Relaxed structures from a DFT study of NH adsorbed on hydroxylated monoclinic ZrO2(-111), with 4.5 bridging OH per nm²

They can include metastable forms and reference structures, such as a clean host or a free molecule. Learned potentials proposed many of the starting structures, and made any amorphous part.

A slab (H13NO78Zr36), relaxed in r2SCAN+rVV10 with the first 45 atoms held:
128
Lattice="11.9703 0 0 -4.9808 11.1149 0 0 0 27" pbc="T T F"
H 0.136 2.003 5.001
H 6.455 5.707 5.001
H 0.808 9.414 5
H 7.439 2.711 5.131
H 1.79 6.416 5.131
H -3.862 10.115 5.135
O -0.314 2.757 5.399
O 6.005 6.461 5.4
O 0.357 10.167 5.4
O 7.946 3.331 5.665
O 2.297 7.037 5.664
O -3.355 10.739 5.665
O 10.665 0.424 6.316
O 5.014 4.129 6.315
O -0.636 7.834 6.316
O 4.149 0.677 6.63
O 8.146 0.699 6.563
Zr 9.684 2.355 6.648
O -1.501 4.382 6.631
O 2.496 4.404 6.561
Zr 4.033 6.059 6.648
O -3.155 8.109 6.562
O 4.819 8.087 6.63
Zr -1.617 9.764 6.647
Zr 3.741 2.632 7.046
Zr -1.91 6.337 7.046
Zr 4.411 10.042 7.046
Zr 6.226 0.108 7.101
Zr 0.575 3.813 7.1
Zr 6.894 7.518 7.101
O 1.75 2.014 7.175
O 8.07 5.719 7.178
O 2.42 9.424 7.178
Zr 0.501 0.4 7.405
Zr 6.821 4.106 7.405
Zr 1.17 7.811 7.405
O 5.89 2.14 7.743
O 0.24 5.845 7.743
O 6.559 9.55 7.743
O -0.659 2.231 8.026
O 5.661 5.936 8.027
O 0.011 9.641 8.027
O 8.57 3.07 8.241
O 2.919 6.775 8.241
O -2.731 10.48 8.24
O 3.794 3.014 8.984
O -1.853 6.715 8.989
O 4.466 10.415 8.991
O 6.685 0.19 9.314
O 1.03 3.903 9.321
O 7.355 7.608 9.323
O 0.242 0.313 9.546
O 6.556 4.018 9.542
O 0.912 7.731 9.544
Zr 5.559 2.029 9.836
Zr 6.243 9.437 9.849
Zr -0.102 5.744 9.855
O 4.247 0.464 10.023
O -1.405 4.161 10.022
O 4.915 7.878 10.014
Zr -0.285 2.336 10.163
Zr 6.038 6.048 10.167
Zr 0.385 9.751 10.169
Zr 8.616 3.55 10.257
Zr 2.968 7.267 10.259
Zr -2.685 10.959 10.275
O 9.74 1.716 10.41
O 4.088 5.436 10.421
O -1.554 9.141 10.424
Zr 8.425 0.152 10.583
Zr 2.766 3.874 10.574
Zr -2.867 7.575 10.601
O 1.776 1.875 10.884
O 8.093 5.568 10.876
O 2.436 9.286 10.898
O 7.294 1.984 11.103
O 1.649 5.717 11.112
O -3.996 9.414 11.129
O 4.538 2.891 11.426
O 5.219 10.295 11.449
O -1.111 6.579 11.455
O -0.227 2.792 12.202
O 6.085 6.545 12.188
O 0.433 10.235 12.212
O 8.989 3.613 12.381
O 3.335 7.38 12.404
O -2.299 11.09 12.419
O 8.089 0.049 12.691
O 2.443 3.779 12.671
O -3.199 7.447 12.655
Zr 1.527 1.782 13.02
Zr 7.852 5.491 13.004
Zr 2.178 9.192 13.036
Zr 7.78 2.082 13.309
Zr 4.607 3.321 13.348
O 6.601 3.892 13.255
Zr 2.134 5.804 13.328
O 0.94 7.576 13.338
O 0.298 0.158 13.364
Zr -1.031 6.848 13.449
Zr -3.522 9.479 13.423
Zr 5.28 10.652 13.385
O -1.385 8.969 13.748
O 5.83 1.528 13.842
O 9.846 1.491 13.8
Zr -1.357 3.479 13.794
O 4.197 5.249 13.791
Zr 4.981 7.261 13.792
Zr -0.624 11.113 13.772
O 0.207 5.163 13.875
O 6.501 8.887 13.873
O 3.334 1.861 14.108
O -2.33 5.353 14.085
O 3.984 9.183 14.127
O 6.742 6.289 14.747
O 0.41 2.565 14.776
N -2.128 8.233 14.807
O 1.037 10.026 14.774
O 8.629 3.081 15.039
O 3.03 6.842 15.047
O -2.434 10.702 15.05
H 0.906 3.244 15.245
H 7.289 6.949 15.192
H 2.157 0.381 15.428
H 8.18 3.848 15.413
H 2.575 7.593 15.445
H 1.563 10.572 15.367
H -1.821 8.678 15.671

A slab (H13NO78Zr36), relaxed in r2SCAN+rVV10 with the first 45 atoms held:
128
Lattice="11.9703 0 0 -4.9808 11.1149 0 0 0 27" pbc="T T F"
H 0.136 2.003 5.001
H 6.455 5.707 5.001
H 0.808 9.414 5
H 7.439 2.711 5.131
H 1.79 6.416 5.131
H -3.862 10.115 5.135
O -0.314 2.757 5.399
O 6.005 6.461 5.4
O 0.357 10.167 5.4
O 7.946 3.331 5.665
O 2.297 7.037 5.664
O -3.355 10.739 5.665
O 10.665 0.424 6.316
O 5.014 4.129 6.315
O -0.636 7.834 6.316
O 4.149 0.677 6.63
O 8.146 0.699 6.563
Zr 9.684 2.355 6.648
O -1.501 4.382 6.631
O 2.496 4.404 6.561
Zr 4.033 6.059 6.648
O -3.155 8.109 6.562
O 4.819 8.087 6.63
Zr -1.617 9.764 6.647
Zr 3.741 2.632 7.046
Zr -1.91 6.337 7.046
Zr 4.411 10.042 7.046
Zr 6.226 0.108 7.101
Zr 0.575 3.813 7.1
Zr 6.894 7.518 7.101
O 1.75 2.014 7.175
O 8.07 5.719 7.178
O 2.42 9.424 7.178
Zr 0.501 0.4 7.405
Zr 6.821 4.106 7.405
Zr 1.17 7.811 7.405
O 5.89 2.14 7.743
O 0.24 5.845 7.743
O 6.559 9.55 7.743
O -0.659 2.231 8.026
O 5.661 5.936 8.027
O 0.011 9.641 8.027
O 8.57 3.07 8.241
O 2.919 6.775 8.241
O -2.731 10.48 8.24
O 3.802 3.006 8.987
O -1.858 6.724 8.988
O 4.465 10.429 8.991
O 6.695 0.198 9.325
O 1.029 3.898 9.31
O 7.349 7.599 9.321
O 0.24 0.317 9.545
O 6.568 4.021 9.547
O 0.912 7.727 9.544
Zr 5.569 2.023 9.843
Zr -0.1 5.736 9.842
Zr 6.231 9.448 9.861
O 4.253 0.465 10.019
O -1.411 4.169 10.006
O 4.914 7.872 10.026
Zr -0.282 2.336 10.169
Zr 6.036 6.045 10.162
Zr 2.964 7.258 10.249
Zr 0.394 9.753 10.174
Zr 8.62 3.559 10.262
Zr -2.683 10.958 10.267
O 9.74 1.734 10.428
O 4.081 5.43 10.403
O -1.544 9.134 10.423
Zr 8.441 0.152 10.605
Zr 2.77 3.865 10.569
Zr -2.876 7.58 10.591
O 1.788 1.875 10.871
O 8.091 5.589 10.902
O 2.458 9.278 10.891
O 7.303 1.999 11.137
O 1.634 5.692 11.102
O -3.979 9.401 11.09
O 4.565 2.903 11.437
O -1.119 6.578 11.445
O 5.197 10.29 11.449
O -0.216 2.87 12.183
O 6.056 6.47 12.199
O 0.467 10.242 12.198
O 8.97 3.679 12.408
O 3.307 7.32 12.383
O -2.262 11.078 12.405
O 8.1 0.043 12.726
O 2.444 3.758 12.662
O -3.188 7.472 12.709
Zr 1.528 1.784 13.004
Zr 7.839 5.512 13.03
Zr 2.197 9.181 13.023
O 0.284 0.188 13.079
O 0.918 7.579 13.235
Zr 7.787 2.092 13.335
Zr 2.053 5.762 13.314
Zr 4.608 3.254 13.372
O 6.609 3.897 13.411
Zr -1.073 6.977 13.383
Zr -3.463 9.537 13.384
Zr 5.28 10.688 13.422
O 6.482 8.739 13.518
O 9.858 1.53 13.747
Zr -1.343 3.554 13.781
Zr 4.862 7.16 13.757
O -1.434 8.937 13.799
Zr -0.638 10.988 13.796
O 5.851 1.49 13.861
O 0.168 5.191 13.882
O 4.141 5.188 13.861
O 3.337 1.802 14.109
O -2.341 5.465 14.129
O 4.01 9.127 14.102
O 0.39 2.542 14.747
O 6.654 6.375 14.783
N 6.757 9.476 14.77
O 1.09 9.965 14.768
O 2.922 6.83 15.024
O -2.485 10.632 15.049
O 8.738 3.103 15.064
H 0.903 3.119 15.321
H 1.616 10.564 15.308
H 6.456 5.674 15.412
H 2.464 7.59 15.402
H 2.057 0.261 15.475
H 8.329 3.877 15.464
H 6.687 8.779 15.514
